Relaxed structures: Fm-3m SrF2(111) on Fm-3m PbF2(111)

1 cell of SrF2(111) on 1 of PbF2(111), with [01-1] along [10-1]; the film is strained by +2.1% and +2.1% in the plane and −1.8% along its normal. The learned potential PET-MAD placed the film on the substrate, for up to three pairs of terminations. DFT then relaxed up to 6 Å on each side of the interface, with the rest of the substrate held and the rest of the film rigid, and the same atoms of each slab alone.

The interface (24 F, 6 Pb and 6 Sr atoms), relaxed in r2SCAN+rVV10:
36
Lattice="4.1675 0 0 -2.0838 3.6092 0 0 0 51.2" pbc="T T F"
F -0.001 0.006 6.507
Pb 2.077 1.208 7.17
F -0.001 2.412 8.097
F 2.085 1.206 9.632
Pb -0.003 2.409 10.557
F 0 0 11.427
F 0 2.406 13.129
Pb 0 0 13.979
F 2.084 1.203 14.83
F 0 0 16.531
Pb 2.084 1.203 17.382
F 0 2.406 18.233
F 2.084 1.203 19.934
Pb 0 2.405 20.782
F 2.084 3.608 21.631
F -0.002 2.404 23.336
Pb 2.083 3.607 24.186
F 2.083 1.201 25.036
F 2.082 3.606 26.73
Sr 2.082 1.2 27.518
F -0.001 2.403 28.311
F 2.082 1.199 29.996
Sr -0.002 2.402 30.787
F 2.082 3.605 31.58
F -0.002 2.402 33.263
Sr 2.082 3.605 34.059
F 2.082 1.199 34.855
F 2.082 3.605 36.538
Sr 2.082 1.199 37.334
F -0.002 2.402 38.13
F 2.082 1.199 39.813
Sr -0.004 2.398 40.612
F 2.081 3.606 41.415
F -0.001 2.404 43.07
Sr 2.083 3.604 43.868
F 2.081 1.202 44.636

The strained slab of Fm-3m SrF2(111) alone (12 F and 6 Sr atoms), relaxed in r2SCAN+rVV10:
18
Lattice="4.1675 0 0 -2.0838 3.6092 0 0 0 32" pbc="T T F"
F 2.083 3.604 7.058
Sr 2.081 1.196 7.826
F -0.002 2.398 8.627
F 2.082 1.198 10.279
Sr -0.003 2.4 11.087
F 2.081 3.602 11.885
F -0.003 2.399 13.569
Sr 2.081 3.602 14.364
F 2.081 1.196 15.161
F 2.081 3.602 16.844
Sr 2.081 1.196 17.639
F -0.003 2.399 18.436
F 2.081 1.196 20.119
Sr -0.005 2.395 20.917
F 2.08 3.604 21.721
F -0.002 2.401 23.375
Sr 2.082 3.601 24.174
F 2.08 1.199 24.942
